Relaxed surfaces of Sr3Al2O6 (R-3c)

Miller indices refer to the conventional cell with roughly a = 11.2 Å, c = 27.6 Å. A slab's termination, or an adsorbate's site, needn't be the most stable one. Unless it was free, the lattice is the bulk crystal's, which may come from another functional.

A (12-32) slab (36 Al, 108 O and 54 Sr atoms), relaxed in r2SCAN+rVV10 with the first 72 atoms held:
198
Lattice="15.8904 0 0 7.7935 17.8105 0 0 0 25.9446" pbc="T T F"
O 9.932 17.301 11.244
O 18.073 17.477 11.156
O 15.855 4.174 11.334
Al 9.765 13 11.343
O 13.538 9.098 11.422
Al 17.711 12.983 11.395
O 16.208 13.884 11.353
O 7.88 4.803 11.543
Sr 13.76 13.399 11.504
Sr 21.705 13.399 11.504
O 11.328 13.765 11.479
O 6.063 8.669 11.609
O 9.993 2.858 11.719
Al 14.121 4.217 11.67
Al 6.214 4.252 11.653
O 19.273 13.678 11.743
Al 9.614 4.568 11.786
Al 17.521 4.55 11.752
O 18.305 9.035 11.94
O 8.263 13.698 11.914
O 6.114 2.556 12.14
O 2.465 3.048 12.093
O 9.943 8.66 12.127
O 10.096 11.5 12.217
Sr 15.735 7.108 12.31
Sr 3.897 7.144 12.382
Sr 11.842 7.144 12.382
Sr 7.794 16.05 12.382
Sr 11.766 16.05 12.382
Sr 15.739 16.05 12.382
Sr 19.711 16.05 12.382
O 13.588 2.789 12.547
Sr 7.949 7.181 12.454
O 13.741 5.628 12.637
O 17.57 11.733 12.624
O 5.329 11.241 12.671
O 15.421 0.591 12.85
O 5.379 5.253 12.824
O 4.411 0.61 13.021
Al 6.163 9.738 13.012
Al 14.07 9.721 12.978
O 13.69 11.43 13.045
Al 17.47 10.037 13.111
Al 9.563 10.072 13.094
O 17.621 5.62 13.155
O 15.804 9.485 13.221
O 12.356 0.523 13.285
Sr 1.979 0.89 13.26
Sr 9.924 0.89 13.26
O 10.146 5.191 13.342
O 7.476 0.405 13.411
Al 5.973 1.306 13.369
Al 13.919 1.289 13.421
O 7.829 10.115 13.43
O 21.546 14.799 13.52
O 13.405 14.623 13.608
Sr 3.922 3.625 14.047
O 17.877 16.374 14.042
O 13.456 8.526 14.091
Sr 7.899 12.566 14.118
Sr 15.684 12.422 14.19
Sr 11.791 12.494 14.154
Sr 19.737 12.494 14.154
O 10.127 16.463 14.217
Sr 11.867 3.553 14.261
O 5.706 8.615 14.266
O 10.178 10.366 14.7
O 17.928 10.19 14.788
Al 17.761 5.889 14.887
O 8.314 6.773 14.897
O 15.754 14.873 14.878
O 5.643 1.987 14.966
O 11.406 3.054 7.806
O 9.807 6.185 7.8
O 7.772 11.757 7.769
Sr 5.832 2.428 7.913
Sr 13.686 2.38 7.885
O 3.407 3.214 7.861
Al 9.888 2.331 8.033
O 16.188 3.063 8.003
O 15.828 11.928 7.983
O 21.815 15.783 7.965
Al 1.899 2.463 8.118
O 13.939 15.691 8.101
O 8.25 2.836 8.173
Sr 7.984 14.658 8.405
O 18.194 9.959 8.528
Al 6.321 11.284 8.535
Al 14.324 11.313 8.547
O 10.032 15.876 8.544
Al 17.321 11.365 8.609
Al 9.255 11.503 8.586
O 14.067 9.683 8.732
O 10.277 10.211 8.699
O 17.928 15.673 8.701
O 10.067 0.857 8.835
Sr 11.705 5.373 8.768
Sr 15.909 14.488 8.813
Sr 19.927 14.524 8.907
Sr 8.145 5.213 8.987
O 5.863 9.747 9.004
Sr 11.95 14.574 8.986
O 1.964 1.059 9.083
Sr 4.014 5.294 9.052
Sr 15.683 5.146 9.152
Sr 9.814 7.931 9.299
O 13.268 12.392 9.301
O 21.283 12.484 9.262
O 5.785 0.696 9.383
Al 14.089 16.809 9.423
Al 21.967 16.792 9.378
O 13.729 0.697 9.453
Al 17.51 17.108 9.55
O 12.356 7.535 9.648
O 9.591 12.862 9.551
Al 9.507 17.159 9.563
O 7.412 7.32 9.709
Sr 17.786 8.047 9.718
O 18.001 12.465 9.702
O 4.341 7.519 9.838
Al 13.874 8.328 9.834
O 7.788 16.875 9.791
O 13.652 3.941 9.93
O 5.726 4.001 9.921
O 15.388 7.409 9.931
Al 5.975 8.225 9.906
O 15.782 16.986 9.913
O 17.934 5.562 10.35
Sr 11.793 10.565 10.501
Sr 7.936 1.643 10.584
Sr 15.725 1.591 10.631
Sr 19.843 10.619 10.556
O 21.356 15.717 10.634
Sr 11.86 1.604 10.738
O 10.274 5.686 10.66
O 13.482 15.792 10.739
Sr 4.025 1.576 10.774
Al 9.825 5.901 14.923
O 13.95 1.797 15.082
Sr 14.101 5.734 15.146
Sr 5.942 6.129 15.087
O 3.466 6.601 15.124
O 7.82 15.165 15.112
Al 14.022 14.887 15.184
Al 21.983 15.016 15.184
O 11.436 6.467 15.264
O 16.279 6.636 15.311
Al 17.421 15.316 15.336
O 10.305 2.099 15.381
Al 9.532 15.364 15.443
O 2.22 4.309 15.554
O 10.202 13.681 15.585
O 18.197 13.705 15.616
Sr 15.676 8.857 15.73
Sr 7.67 9.03 15.695
Sr 11.889 8.723 15.921
O 21.49 13.426 15.909
Sr 12.031 0.295 16.027
O 13.532 13.358 16.037
Sr 3.924 8.738 16.101
Sr 3.694 0.24 16.238
Al 9.221 3.108 16.193
O 13.334 16.114 16.204
O 21.231 16.172 16.236
O 1.596 1.696 16.314
Sr 15.172 17.771 16.272
O 12.749 3.946 16.427
O 9.565 4.791 16.365
O 15.331 11.227 16.442
O 5.465 4.22 16.545
O 7.434 11.361 16.475
Sr 15.654 0.053 16.625
Al 6.021 2.572 16.601
Al 14.051 2.751 16.601
O 15.427 3.857 16.557
Al 5.841 11.9 16.646
Al 17.138 3.399 16.742
Al 13.761 11.794 16.69
O 7.803 2.452 16.775
O 17.824 16.249 16.8
O 20.246 11.152 16.934
Sr 9.844 11.038 16.983
Sr 17.745 11.001 17.029
O 12.289 11.055 17.032
O 9.972 16.152 16.972
O 13.804 7.104 17.139
O 6.083 7.489 17.071
O 9.578 8.566 17.307
Sr 11.727 14.676 17.294
Sr 19.58 14.756 17.253
O 17.506 8.617 17.405
O 5.513 1.168 17.476
Sr 3.717 5.38 17.484
Sr 11.907 5.746 17.522
O 13.912 1.354 17.62
Sr 8.156 6.679 17.634
Sr 16.123 6.356 17.825
O 17.602 4.433 18.134

A (11-26) slab (36 Al, 108 O and 54 Sr atoms), relaxed in r2SCAN+rVV10 with the first 72 atoms held:
198
Lattice="15.8904 0 0 -7.8947 17.7207 0 0 0 26.1582" pbc="T T F"
Sr 0.156 5.271 11.262
Sr 4.048 5.343 11.298
Sr 11.994 5.343 11.298
Sr 7.941 5.415 11.334
Sr 4.074 14.096 11.334
Sr -3.871 14.311 11.262
O 10.38 10.114 11.647
O 0.52 2.829 11.679
O 11.53 2.704 11.798
O 2.239 10.027 11.824
O -5.329 16.266 11.831
O 8.465 2.269 11.867
O 3.585 2.441 11.886
O 8.031 11.386 11.893
Al 9.766 11.722 11.936
Al 1.782 11.705 11.97
O 2.2 16.641 12.019
O 5.795 15.814 12.092
Sr 6.017 2.68 12.165
Sr 13.962 2.68 12.165
Al -1.618 11.84 12.286
Al 6.365 11.805 12.269
O -1.68 16.221 12.323
O 0.116 11.597 12.522
Al 2.022 2.791 12.58
Al 9.968 2.843 12.563
O 2.435 7.057 12.673
O 9.827 4.576 12.825
O 5.947 5.094 12.815
O 10.185 7.233 12.761
O -2.151 13.398 12.903
Sr 8.101 0.069 13.007
O 2.616 12.88 12.967
Sr 4.048 0.034 13.079
Sr 11.994 0.034 13.079
Sr -3.871 8.894 13.079
Sr 0.101 8.894 13.079
Sr 4.074 8.894 13.079
Sr 8.046 8.894 13.079
Sr 15.886 -0.002 13.151
O 13.476 4.908 13.191
O 2.353 4.39 13.255
O 10.145 12.694 13.343
O 6.265 13.213 13.333
O 5.908 10.555 13.397
O -2.233 10.731 13.485
O 0.086 6.191 13.636
Al 6.125 14.946 13.595
Al -1.82 14.997 13.578
O 1.882 1.567 13.835
Al 1.82 5.949 13.872
Al 9.727 5.983 13.89
Sr -5.815 15.108 13.994
Sr 2.131 15.108 13.994
O 13.893 1.147 14.139
O 10.298 1.974 14.066
Al -1.58 6.083 14.188
Al 6.327 6.066 14.223
O 5.531 1.522 14.327
O 8.061 6.402 14.265
O -2.037 7.761 14.334
O -3.383 15.348 14.272
O 7.627 15.519 14.291
O 4.563 15.085 14.36
O 5.713 7.674 14.511
O -0.318 14.959 14.479
Sr 12.019 3.692 14.824
Sr 8.151 12.373 14.824
Sr 4.074 3.477 14.896
Sr -3.846 12.445 14.86
Sr 4.099 12.445 14.86
Sr 0.047 12.517 14.896
Sr 4.266 8.342 7.456
O -0.004 4.702 7.805
O 7.813 4.52 8.103
Sr 3.669 15.793 8.059
Sr -4.339 15.883 8.061
O 0.559 12.842 8.212
O 3.741 13.394 8.292
O -4.215 13.526 8.271
O 10.081 2.84 8.447
O 2.119 2.867 8.38
O 8.512 12.745 8.372
Al 1.552 4.439 8.47
O 2.51 9.32 8.473
Al 9.456 4.386 8.602
O 5.697 6.58 8.575
Al -1.443 4.641 8.701
Al 6.301 5.002 8.693
O 10.129 9.529 8.66
O 5.922 9.386 8.765
Sr -1.681 13.473 8.777
Sr 6.33 13.488 8.803
O -1.695 9.19 8.936
Al -5.862 13.343 8.99
Al 2.07 13.287 8.959
Sr 0.288 10.494 9.096
O 2.367 0.03 9.323
Sr 8.234 10.528 9.287
O 5.651 15.789 9.293
O 2.513 17.622 9.253
O 14.044 3.159 9.434
O -6.08 15.072 9.392
Sr 8.329 1.456 9.49
Sr 0.308 1.553 9.504
Sr 3.923 1.845 9.589
Sr 11.934 1.752 9.568
O -1.932 5.984 9.588
Sr -3.817 10.452 9.603
O -2.516 15.672 9.595
O 2.093 5.5 9.679
O 2.156 14.918 9.717
O 9.963 5.473 9.781
Al 6.042 7.962 9.819
O 5.689 3.948 9.881
Sr 4.003 10.614 9.923
Al -1.809 7.82 10.009
Sr 10.123 7.934 10.282
O 2.184 12.218 10.34
Al 1.737 16.475 10.343
O 0.067 16.93 10.276
Sr 2.073 7.922 10.406
Al -6.233 16.502 10.351
O -5.483 12.589 10.538
O -2.021 11.989 10.573
Al 6.27 16.701 10.648
Al -1.627 16.764 10.624
O 5.814 0.74 10.668
O 7.528 7.732 10.713
O 4.55 7.919 10.721
O 8.02 17.048 10.708
O 5.562 12.27 10.773
O -0.284 7.734 10.913
O -3.343 7.876 10.877
O 13.567 0.59 10.987
O 3.597 9.985 15.245
O 0.525 9.744 15.346
O 2.352 17.246 15.283
O 10.581 5.558 15.369
O -4.342 9.95 15.408
O 8.591 10.023 15.406
Al 1.758 1.092 15.544
O -5.597 17.137 15.498
O 7.979 0.958 15.638
Al 9.738 1.196 15.554
O 5.834 5.114 15.593
O 2.217 5.939 15.587
Al 14.199 1.219 15.83
O -1.645 5.567 15.844
Sr -1.9 9.882 15.771
O 0.058 0.848 15.934
Al 6.223 1.233 15.868
Sr 6.032 9.805 15.874
Al 2.112 9.914 16.173
Al 10.073 9.79 16.314
O -5.602 13.764 16.252
Sr 12.275 7.081 16.354
O 6.151 12.24 16.371
O 13.972 2.804 16.538
O -1.825 12.275 16.456
O 2.223 2.376 16.642
Sr 0.197 7.436 16.642
O 2.05 11.725 16.559
O 2.046 14.518 16.635
Sr -3.735 15.983 16.635
Sr -0.089 16.179 16.601
Sr 7.696 16.208 16.637
Sr 4.219 7.245 16.693
Sr 4.106 16.045 16.664
Sr 8.015 7.08 16.824
O -2.033 17.538 16.765
O 5.786 17.652 16.845
O 10.067 2.236 16.928
O 5.957 2.657 16.861
Al 5.995 4.426 17.202
Al -1.806 4.482 17.203
O 10.226 8.33 17.335
O 2.141 8.569 17.284
Sr 10.235 4.542 17.536
O 6.232 8.177 17.475
Al 9.735 12.718 17.482
Al 1.631 13.086 17.451
Sr 2.226 4.628 17.56
O 10.36 11.147 17.613
Al 6.605 13.31 17.587
O 12.486 4.935 17.742
O -2.286 8.563 17.7
Al -1.339 13.316 17.711
O 5.928 14.833 17.717
O 7.685 4.578 17.833
O -1.956 14.86 17.801
O 4.486 4.946 17.886
Sr 0.042 2.187 17.965
Sr 7.933 2.227 18.022
O -0.254 4.445 18.066
O 8.241 13.203 18.12
O 0.221 13.084 18.389
Sr -4.074 9.424 18.725

A (01-12) slab (24 Al, 72 O and 36 Sr atoms), relaxed in r2SCAN+rVV10:
132
Lattice="11.2004 0 0 0 11.2719 0 0 0 31.3138" pbc="T T F"
Sr 2.242 8.03 7.6
O 2.901 5.671 7.682
O 3.011 10.453 7.683
Sr 3.047 3.268 7.82
Sr 5.172 0.14 8.047
O 5.157 2.375 8.187
O 0.23 7.873 8.501
Al 2.47 11.078 9.259
O 2.026 1.55 9.366
Al 3.056 5.613 9.419
O 6.957 10.748 9.494
Sr 11.136 3.079 9.65
Al 5.603 3.216 9.648
O 7.15 3.993 9.655
Al 8.605 11.066 9.728
O 4.325 4.426 9.829
Al 8.072 5.394 9.833
Sr 5.598 8.588 9.788
Al 11.132 8.883 9.818
O 9.552 9.692 9.98
O 1.185 10.152 10.028
O 1.735 4.64 10.08
O 9.651 4.932 10.146
O 3.626 7.152 10.067
O 9.441 1.208 10.182
O 7.236 6.832 10.205
O 3.934 10.615 10.208
O 5.492 2.45 11.223
Sr 2.886 2.797 11.474
O 0.027 8.252 11.461
Sr 5.41 5.713 11.648
Sr 0.166 5.774 11.633
Sr 8.485 2.874 11.728
Sr 2.673 8.688 11.665
Sr 11.082 0.025 11.757
Sr 5.599 0.09 11.823
Sr 8.537 8.229 11.843
O 11.116 3.246 12.082
O 5.876 8.885 12.11
O 7.315 4.675 12.893
O 7.282 1.089 13.342
O 1.483 1.386 13.255
O 9.344 10.063 13.285
O 3.612 4.324 13.356
O 9.678 6.521 13.492
O 1.577 6.687 13.458
O 4.275 7.091 13.481
O 4.191 0.971 13.627
Al 0.137 2.476 13.639
Sr 5.702 2.935 13.654
Al 5.652 8.177 13.705
O 2.12 9.929 13.725
O 9.848 1.567 13.805
Sr 0.049 8.541 13.813
Al 8.109 5.84 13.93
Al 3.053 5.894 13.909
Al 8.684 0.257 13.96
O 7.172 7.343 13.985
Al 2.625 0.304 14.057
O 5.297 9.106 15.14
O 0.435 3.285 15.166
Sr 2.888 3.101 15.477
O 8.321 5.137 15.517
Sr 11.128 5.628 15.516
Sr 2.904 8.455 15.576
O 2.761 5.792 15.65
Sr 8.504 8.595 15.738
O 8.361 11.259 15.663
Sr 5.528 0.15 15.798
O 2.721 0.642 15.797
Sr 8.488 2.677 15.837
O 6.035 2.493 16.148
O 10.897 7.945 16.173
Al 8.226 5.475 17.257
O 1.572 9.707 17.329
Al 3.084 5.521 17.354
Al 2.508 11.21 17.384
Al 8.654 11.156 17.405
O 4.247 4.211 17.509
Sr 5.649 8.51 17.501
O 7.721 7.121 17.589
Al 0.051 8.874 17.609
Sr 0.101 2.843 17.66
Al 5.737 3.302 17.674
O 9.791 4.808 17.687
O 9.875 9.96 17.833
O 4.078 10.529 17.822
O 7.178 10.363 17.855
O 9.213 1.454 17.958
O 1.682 4.689 17.972
O 3.744 6.987 18.029
O 7.083 4.392 18.058
O 1.714 1.103 18.421
O 5.516 2.532 19.232
O 0.275 8.165 19.204
Sr 11.199 5.689 19.49
Sr 2.937 8.821 19.471
Sr 2.885 2.904 19.586
Sr 5.482 5.753 19.557
Sr 8.274 8.362 19.649
Sr 5.766 0.005 19.68
Sr 11.01 0.066 19.666
Sr 8.486 2.981 19.84
O 5.627 8.798 19.853
O 11.092 3.328 20.091
O 3.84 4.57 21.132
O 9.534 6.436 21.106
O 1.636 10.218 21.109
O 4.051 0.846 21.168
O 7.335 1.139 21.234
O 9.226 9.898 21.247
O 6.786 6.899 21.286
O 3.952 7.359 21.334
Al 2.472 0.384 21.481
O 9.926 1.353 21.485
Al 5.532 8.167 21.496
Sr 11.198 8.462 21.525
Al 3.005 5.984 21.586
O 1.55 1.786 21.659
Al 0.003 2.563 21.666
Sr 5.536 2.699 21.664
O 1.357 6.302 21.82
Al 8.656 0.165 21.895
O 7.626 4.229 21.948
Al 8.07 5.972 22.055
O 5.83 9.177 22.813
O 10.758 3.403 23.127
Sr 10.772 5.639 23.267
Sr 8.647 2.511 23.494
O 8.501 0.107 23.632
O 8.611 6.597 23.631
Sr 7.842 9.02 23.714

A (01-12) slab (36 Al, 108 O and 54 Sr atoms), relaxed in r2SCAN+rVV10:
198
Lattice="11.2004 0 0 0 11.2719 0 0 0 39.2587" pbc="T T F"
Sr 2.25 8.031 7.59
O 2.871 5.654 7.691
O 3.005 10.467 7.664
Sr 3.06 3.261 7.812
Sr 5.178 0.134 8.014
O 5.182 2.376 8.165
O 0.223 7.933 8.449
Al 2.478 11.081 9.247
O 2.033 1.553 9.366
Al 3.058 5.61 9.426
O 6.974 10.73 9.445
Sr 11.138 3.103 9.635
Al 5.626 3.23 9.618
O 7.168 4.024 9.644
Al 8.617 11.059 9.698
O 4.338 4.425 9.813
Al 8.104 5.418 9.814
Sr 5.614 8.587 9.807
Al 11.151 8.884 9.815
O 9.578 9.704 10.004
O 1.201 10.159 10.038
O 9.426 1.22 10.142
O 1.747 4.644 10.12
O 9.678 4.962 10.147
O 3.642 7.152 10.051
O 7.252 6.834 10.229
O 3.955 10.611 10.177
O 5.536 2.471 11.196
O 0.069 8.21 11.44
Sr 2.887 2.786 11.464
Sr 11.076 0.071 11.722
Sr 8.466 2.867 11.715
Sr 0.178 5.744 11.705
Sr 5.449 5.677 11.66
Sr 2.681 8.687 11.65
Sr 5.631 0.101 11.771
Sr 8.559 8.234 11.847
O 11.086 3.183 12.058
O 5.928 8.937 12.13
O 7.355 4.595 13.03
O 9.363 10.107 13.248
O 7.271 1.104 13.345
O 1.457 1.381 13.282
O 3.614 4.347 13.316
O 4.269 7.135 13.394
O 4.172 0.947 13.527
O 9.69 6.536 13.459
Sr 5.648 2.913 13.613
O 1.564 6.675 13.567
Al 0.114 2.483 13.653
Al 5.667 8.178 13.698
O 2.132 9.908 13.705
Sr 0.042 8.565 13.808
O 9.814 1.602 13.883
Al 3.094 5.918 13.907
O 7.166 7.3 13.945
Al 2.626 0.286 14.016
Al 8.67 0.264 13.966
Al 8.158 5.838 13.965
O 0.448 3.354 15.134
O 5.362 9.044 15.197
Sr 2.883 3.084 15.476
O 8.457 5.262 15.602
Sr 11.197 5.701 15.596
Sr 2.947 8.485 15.572
O 8.259 11.2 15.64
Sr 8.36 2.757 15.745
O 2.988 5.855 15.653
Sr 8.413 8.576 15.731
Sr 5.511 0.139 15.753
O 2.8 0.579 15.751
O 5.851 2.544 16.091
O 10.793 8.017 16.154
Al 8.15 5.533 17.334
O 1.533 9.711 17.326
Al 2.495 11.2 17.349
Al 3.02 5.552 17.374
Al 8.607 11.21 17.377
Sr 0.065 2.944 17.62
Al 5.568 3.334 17.635
O 3.965 4.075 17.631
Al 11.183 8.922 17.592
O 1.408 5.011 17.74
O 7.706 7.198 17.674
Sr 5.626 8.568 17.656
O 9.161 1.545 17.798
O 4.04 10.495 17.822
O 6.834 4.523 17.929
O 9.848 10.061 17.854
O 7.144 10.456 17.941
O 9.554 4.725 18.001
O 3.795 6.929 18.137
O 1.7 1.181 18.275
O 5.558 2.527 19.181
O 0.125 8.23 19.192
Sr 2.798 8.676 19.544
Sr 5.586 0.107 19.629
Sr 11.148 0.107 19.629
Sr 8.422 2.993 19.622
Sr 5.421 5.743 19.629
Sr 11.178 5.743 19.629
Sr 8.422 8.493 19.637
Sr 2.798 2.81 19.715
O 0.125 3.256 20.067
O 5.558 8.959 20.078
O 1.7 10.304 20.984
O 3.795 4.557 21.122
O 7.144 1.029 21.317
O 9.554 6.76 21.257
O 6.834 6.962 21.329
O 4.04 0.991 21.437
O 9.848 1.424 21.405
O 1.408 6.474 21.519
O 9.161 9.94 21.461
Sr 5.626 2.918 21.603
O 7.706 4.288 21.585
O 3.965 7.411 21.628
Al 5.568 8.152 21.624
Sr 0.065 8.542 21.638
Al 11.183 2.563 21.667
Al 2.495 0.286 21.91
Al 8.607 0.275 21.882
O 1.533 1.775 21.932
Al 3.02 5.934 21.885
Al 8.15 5.953 21.925
O 10.793 3.469 23.105
O 5.851 8.942 23.168
Sr 5.511 0.075 23.506
Sr 8.413 2.91 23.528
Sr 8.36 8.729 23.514
O 2.8 10.907 23.508
O 8.259 0.286 23.619
O 2.988 5.631 23.605
Sr 2.947 3 23.687
Sr 11.197 5.785 23.663
O 8.457 6.224 23.656
Sr 2.883 8.401 23.782
O 5.362 2.441 24.061
O 0.448 8.132 24.125
Al 2.626 11.2 25.243
O 7.166 4.185 25.313
Al 8.158 5.647 25.294
Al 8.67 11.222 25.293
Al 3.094 5.568 25.352
O 9.814 9.883 25.376
Sr 0.042 2.921 25.451
O 2.132 1.577 25.554
Al 5.667 3.307 25.56
Sr 5.648 8.573 25.646
Al 0.114 9.003 25.606
O 1.564 4.811 25.692
O 4.172 10.538 25.732
O 9.69 4.95 25.799
O 4.269 4.35 25.865
O 3.614 7.139 25.943
O 7.271 10.381 25.914
O 9.363 1.379 26.011
O 1.457 10.104 25.977
O 7.355 6.891 26.229
O 5.928 2.549 27.128
O 11.086 8.303 27.201
Sr 8.559 3.252 27.412
Sr 5.631 0.112 27.488
Sr 11.076 0.142 27.537
Sr 8.466 8.619 27.543
Sr 2.681 2.799 27.609
Sr 0.178 5.742 27.554
Sr 5.449 5.809 27.598
O 0.069 3.276 27.818
Sr 2.887 8.7 27.794
O 5.536 9.015 28.063
O 7.252 4.652 29.03
O 3.955 0.875 29.082
O 9.678 6.524 29.111
O 1.747 6.841 29.139
O 9.426 10.266 29.116
O 1.201 1.327 29.221
O 3.642 4.333 29.208
O 9.578 1.782 29.255
Al 11.151 2.602 29.444
Al 8.104 6.067 29.445
O 4.338 7.061 29.446
Sr 5.614 2.899 29.452
Al 8.617 0.426 29.56
O 7.168 7.462 29.615
Al 5.626 8.255 29.641
Sr 11.138 8.383 29.624
O 6.974 0.755 29.814
Al 3.058 5.876 29.832
O 2.033 9.932 29.893
Al 2.478 0.405 30.012
O 0.223 3.553 30.81
O 5.182 9.109 31.093
Sr 5.178 0.08 31.245
Sr 3.06 8.225 31.447
O 3.005 1.018 31.595
O 2.871 5.832 31.568
Sr 2.25 3.455 31.669

A (12-32) slab (36 Al, 108 O and 54 Sr atoms), relaxed in r2SCAN+rVV10 with the first 69 atoms held:
198
Lattice="15.8904 0 0 7.7935 17.8105 0 0 0 25.5983" pbc="T T F"
O 13.506 3.923 10.81
O 17.978 5.674 11.244
Sr 11.817 10.735 11.249
Sr 8 1.866 11.321
O 21.35 15.636 11.293
Sr 15.785 1.723 11.392
Sr 3.947 1.794 11.356
Sr 11.893 1.794 11.356
O 10.228 5.763 11.42
Sr 19.762 10.664 11.464
O 13.6 15.725 11.469
O 18.073 17.477 11.903
O 9.932 17.301 11.991
O 15.855 4.174 12.081
Al 9.765 13 12.09
Al 17.711 12.983 12.141
O 16.208 13.884 12.1
O 13.538 9.098 12.168
O 11.328 13.765 12.226
O 7.88 4.803 12.289
Sr 13.76 13.399 12.25
Sr 21.705 13.399 12.25
Al 14.121 4.217 12.417
Al 6.214 4.252 12.4
O 6.063 8.669 12.355
O 9.993 2.858 12.466
Al 9.614 4.568 12.533
Al 17.521 4.55 12.499
O 19.273 13.678 12.489
O 18.305 9.035 12.687
O 8.263 13.698 12.661
O 2.465 3.048 12.84
O 6.114 2.556 12.887
O 9.943 8.66 12.874
O 10.096 11.5 12.964
Sr 3.897 7.144 13.129
Sr 11.842 7.144 13.129
Sr 15.735 7.108 13.057
Sr 7.794 16.05 13.129
Sr 11.766 16.05 13.129
Sr 15.739 16.05 13.129
Sr 19.711 16.05 13.129
Sr 7.949 7.181 13.2
O 13.588 2.789 13.293
O 13.741 5.628 13.383
O 5.329 11.241 13.417
O 17.57 11.733 13.37
O 15.421 0.591 13.596
O 5.379 5.253 13.57
Al 14.07 9.721 13.724
O 4.411 0.61 13.768
Al 6.163 9.738 13.758
Al 9.563 10.072 13.84
O 13.69 11.43 13.791
O 17.621 5.62 13.902
Al 17.47 10.037 13.857
O 12.356 0.523 14.031
Sr 1.979 0.89 14.007
Sr 9.924 0.89 14.007
O 15.804 9.485 13.968
Al 5.973 1.306 14.116
O 10.146 5.191 14.089
O 7.476 0.405 14.157
Al 13.919 1.289 14.167
O 7.829 10.115 14.176
O 21.546 14.799 14.266
O 13.405 14.623 14.354
Sr 3.922 3.625 14.793
O 17.877 16.374 14.788
Sr 7.583 7.581 7.731
Sr 15.523 7.598 7.947
O 10.021 13.067 7.917
Sr 11.688 8.589 7.955
O 19.106 11.741 7.989
O 6.301 5.587 8.062
O 14.147 5.605 8.185
Sr 19.451 9.276 8.189
Sr 11.874 17.353 8.232
Sr 19.778 17.38 8.17
O 9.831 7.138 8.29
O 17.765 7.135 8.333
Sr 13.843 3.131 8.522
O 3.428 3.189 8.532
Sr 5.927 3.196 8.508
O 11.398 3.229 8.512
O 8.081 10.862 8.48
O 21.491 15.896 8.545
O 16.004 11.977 8.6
O 13.554 15.82 8.729
Al 9.938 2.454 8.824
Al 9.658 11.648 8.84
Al 1.969 2.404 8.852
O 16.255 2.907 9.026
Al 17.726 11.627 9.026
O 8.366 3.013 9.1
O 14.176 9.568 9.125
O 10.716 10.266 9.142
Sr 8.22 14.38 9.081
Al 14.617 11.238 9.258
Al 6.673 11.266 9.319
O 10.265 15.946 9.288
O 18.197 15.884 9.289
O 10.192 0.868 9.416
Sr 3.891 5.639 9.356
Sr 11.756 14.063 9.53
Sr 19.97 14.092 9.504
O 2.233 0.874 9.579
Sr 11.91 5.511 9.611
O 5.637 9.953 9.692
O 17.871 10.03 9.67
Sr 16.056 14.407 9.678
O 6.212 12.807 9.821
O 5.546 0.608 9.859
O 13.499 0.601 9.867
Sr 15.936 5.187 9.854
Sr 7.975 5.332 9.882
O 7.39 7.68 10.117
O 12.244 7.863 10.149
O 13.503 12.226 10.069
Al 21.948 16.721 10.057
Al 14.038 16.781 10.15
O 4.305 7.8 10.316
O 7.79 16.886 10.314
Al 9.515 17.112 10.333
Al 17.526 17.157 10.293
O 9.601 12.522 10.401
O 17.978 12.705 10.39
O 15.789 17.005 10.399
O 15.257 7.434 10.514
Sr 9.71 8.275 10.479
Sr 17.657 7.994 10.642
Al 5.907 8.424 10.634
Al 13.844 8.437 10.568
O 5.719 4.099 10.69
O 13.367 8.567 14.774
O 5.612 8.638 14.944
Sr 11.807 12.596 14.874
Sr 19.697 12.61 14.86
Sr 7.958 12.652 14.946
O 10.157 16.395 14.851
Sr 15.769 12.601 15.023
Sr 11.88 3.776 15.142
O 8.336 6.896 15.511
O 10.148 10.448 15.506
Al 17.693 6.077 15.601
O 3.376 6.826 15.645
O 17.941 10.328 15.585
O 15.685 15.087 15.577
Al 9.812 5.984 15.67
O 16.197 6.932 15.689
O 7.81 15.33 15.669
O 5.721 1.719 15.816
O 11.384 6.696 15.811
O 14.101 1.474 15.94
Al 21.992 15.009 15.931
Al 13.966 14.968 15.966
O 9.942 13.62 16.067
O 17.899 13.602 16.109
Al 9.514 15.337 16.116
Al 17.364 15.284 16.096
O 2.435 1.784 16.201
O 10.364 1.882 16.214
Sr 5.835 6.338 16.18
Sr 13.873 6.375 16.226
O 5.877 13.329 16.425
O 17.771 4.535 16.458
Sr 15.655 9.057 16.538
Sr 7.654 9.014 16.584
Sr 19.492 17.536 16.579
Sr 11.571 17.577 16.63
O 9.694 4.594 16.749
Sr 4.004 8.926 16.707
Sr 11.941 8.92 16.681
O 13.651 13.392 16.661
Sr 15.564 17.614 16.7
O 13.561 16.4 16.819
Al 14.491 2.803 16.931
Al 6.288 2.879 16.914
O 13.464 4.094 16.879
O 5.288 4.186 16.929
O 21.45 16.294 16.94
Al 1.531 2.989 16.951
Al 9.322 2.989 16.962
Sr 23.511 17.486 17.146
O 15.436 11.426 17.345
O 7.529 11.37 17.41
Al 5.916 11.931 17.397
O 17.525 16.386 17.428
O 7.817 2.4 17.531
O 20.236 11.304 17.521
Al 13.799 11.922 17.491
O 9.67 16.351 17.525
Sr 17.876 11.838 17.608
Sr 9.953 11.856 17.606
O 15.974 2.473 17.72
O 5.924 8.077 17.701
O 13.89 8.175 17.656
O 12.265 11.229 17.66
